Relaxed surfaces of Pd5Se (C2/m)

Miller indices refer to the conventional cell with roughly a = 9.3 Å, b = 4.4 Å, c = 5.5 Å, beta = 122.7°. A slab's termination, or an adsorbate's site, needn't be the most stable one. Unless it was free, the lattice is the bulk crystal's, which may come from another functional.

A (21-1) slab (35 Pd and 7 Se atoms), relaxed in r2SCAN:
42
Lattice="6.9814 0 0 -2.406 8.5827 0 0 0 23.8803" pbc="T T F"
Se 0.848 4.959 6.239
Pd 2.973 5.52 7.212
Pd 0.237 7.007 7.439
Pd 1.31 2.911 7.53
Pd -1.077 4.402 7.573
Se 0.591 0.27 7.853
Pd 5.845 1.879 8.472
Pd 2.795 0.93 8.569
Pd 3.666 3.517 8.884
Pd 4.978 6.454 8.941
Pd 2.528 7.821 8.86
Pd 1.162 5.081 9.192
Pd 0.224 7.365 10.254
Pd 0.073 0.231 10.407
Pd 1.445 2.644 10.421
Pd -1.095 4.103 10.401
Se 3.136 5.83 10.392
Pd 4.34 1.459 10.668
Pd 3.501 3.835 11.735
Se 6.348 2.199 11.94
Pd 5.145 6.49 11.94
Pd 2.48 7.665 11.884
Pd 0.828 5.315 11.996
Pd 2.213 0.562 12.146
Pd 1.374 2.938 13.212
Pd 6.809 0.294 13.48
Pd 4.268 1.754 13.459
Pd 5.641 4.166 13.473
Se 0.172 7.15 13.488
Pd 3.084 5.615 13.626
Pd 2.145 7.899 14.688
Pd -1.67 6.526 14.939
Pd 2.048 0.88 14.996
Pd 0.78 5.159 15.02
Pd 2.919 3.468 15.311
Pd -0.131 2.518 15.408
Se 5.123 4.128 16.027
Pd 4.404 1.487 16.35
Pd 4.385 8.579 16.307
Pd 3.071 5.974 16.442
Pd 0.334 7.46 16.668
Se 2.46 8.021 17.641

A (20-1) slab (40 Pd and 8 Se atoms), relaxed in r2SCAN with the first 26 atoms held:
48
Lattice="5.3337 0 0 1.7346 7.9895 0 0 0 31.6039" pbc="T T F"
Pd 3.443 3.954 11.471
Pd 6.977 7.948 11.471
Pd 5.873 2.646 11.724
Pd 4.074 6.641 11.724
Pd 2.97 1.338 11.977
Pd 1.171 5.333 11.977
Pd 1.228 0.553 13.843
Pd 4.763 4.548 13.843
Se 4.376 1.971 13.889
Pd 2.19 3.389 13.935
Se 2.577 5.966 13.889
Pd 5.724 7.384 13.935
Pd 5.782 2.605 15.802
Pd 3.982 6.599 15.802
Pd 2.879 1.297 16.055
Pd 6.413 5.292 16.055
Pd 3.51 3.984 16.308
Pd 7.044 7.979 16.308
Se 1.382 0.622 18.22
Pd 1.768 3.199 18.174
Se 4.916 4.617 18.22
Pd 5.302 7.194 18.174
Pd 4.53 2.04 18.266
Pd 2.73 6.035 18.266
Pd 2.788 1.256 20.133
Pd 6.322 5.251 20.133
Pd 2.937 1.323 7.225
Pd 0.617 2.72 7.63
Pd 4.233 6.667 7.631
Pd 3.383 3.957 7.698
Pd 7.04 7.97 7.651
Pd 2.459 5.918 9.538
Se 5.621 7.274 9.493
Pd 1.711 0.747 9.615
Pd 4.26 1.917 9.558
Se 1.963 3.349 9.556
Pd 5.208 4.767 9.598
Pd 3.475 3.991 20.137
Pd 7.03 7.956 20.181
Pd 5.791 2.611 20.675
Pd 4.033 6.607 20.827
Pd 1.464 0.675 22.507
Pd 4.123 1.206 22.502
Pd 2.365 3.487 22.478
Pd 4.877 4.528 22.499
Pd 1.819 6.283 22.456
Se 4.914 6.943 23.118
Se 5.778 2.599 23.629

A (111) slab (25 Pd and 5 Se atoms), relaxed in r2SCAN with the first 12 atoms held:
30
Lattice="5.1038 0 0 0.7786 6.9378 0 0 0 26.2254" pbc="T T F"
Pd 3.787 1.996 11.219
Pd 2.113 4.204 11.17
Pd 1.136 6.726 11.267
Pd 4.574 4.724 12.352
Se 2.458 0.016 12.522
Pd 1.12 2.246 12.691
Pd 4.558 0.245 13.776
Pd 1.907 4.974 13.825
Pd 3.581 2.766 13.873
Pd 1.915 0.764 14.958
Se 0.577 2.994 15.128
Pd 4.343 5.224 15.297
Se 1.86 0.871 7.447
Pd 4.043 5.773 7.376
Pd 0.544 3.486 7.661
Pd 4.071 1.248 8.431
Pd 1.421 5.988 8.561
Pd 3.024 3.71 8.668
Pd 1.397 1.708 9.72
Se 5.071 3.878 10.004
Pd 3.831 6.238 10.103
Pd 4.402 1.124 16.275
Pd 2.669 3.221 16.389
Pd 1.687 5.779 16.577
Pd 5.155 3.675 17.537
Pd 4.128 6.148 17.93
Pd 1.509 1.326 17.957
Pd 3.963 1.74 18.875
Pd 2.465 4.115 18.859
Se 1.238 6.289 18.924

A (10-1) slab (25 Pd and 5 Se atoms), relaxed in r2SCAN with the first 10 atoms held:
30
Lattice="4.3814 0 0 0 7.7624 0 0 0 27.1196" pbc="T T F"
Pd 0 4.717 11.741
Pd 2.191 1.226 11.84
Se 2.191 3.572 12.567
Pd 0 7.453 12.567
Pd 2.191 5.919 13.293
Pd 0 2.427 13.392
Pd 2.191 0.681 14.455
Pd 0 4.952 14.553
Pd 2.191 3.418 15.28
Se 0 7.299 15.28
Se 2.191 3.695 7.492
Pd 0 7.711 7.559
Pd 0 2.691 7.934
Pd 2.191 6.139 7.86
Pd 2.191 1.114 8.815
Pd 0 5.183 9.066
Se 0 7.54 9.944
Pd 2.191 3.742 9.993
Pd 0 2.153 10.57
Pd 2.191 6.503 10.631
Pd 0 1.894 16.086
Pd 2.191 6.068 16.123
Pd 0 4.461 17.081
Pd 2.191 0.771 17.403
Pd 0 7.076 17.792
Pd 2.191 3.286 18.034
Pd 0 1.897 18.792
Pd 2.191 5.929 18.825
Pd 0 4.633 19.76
Se 2.191 3.871 20.363
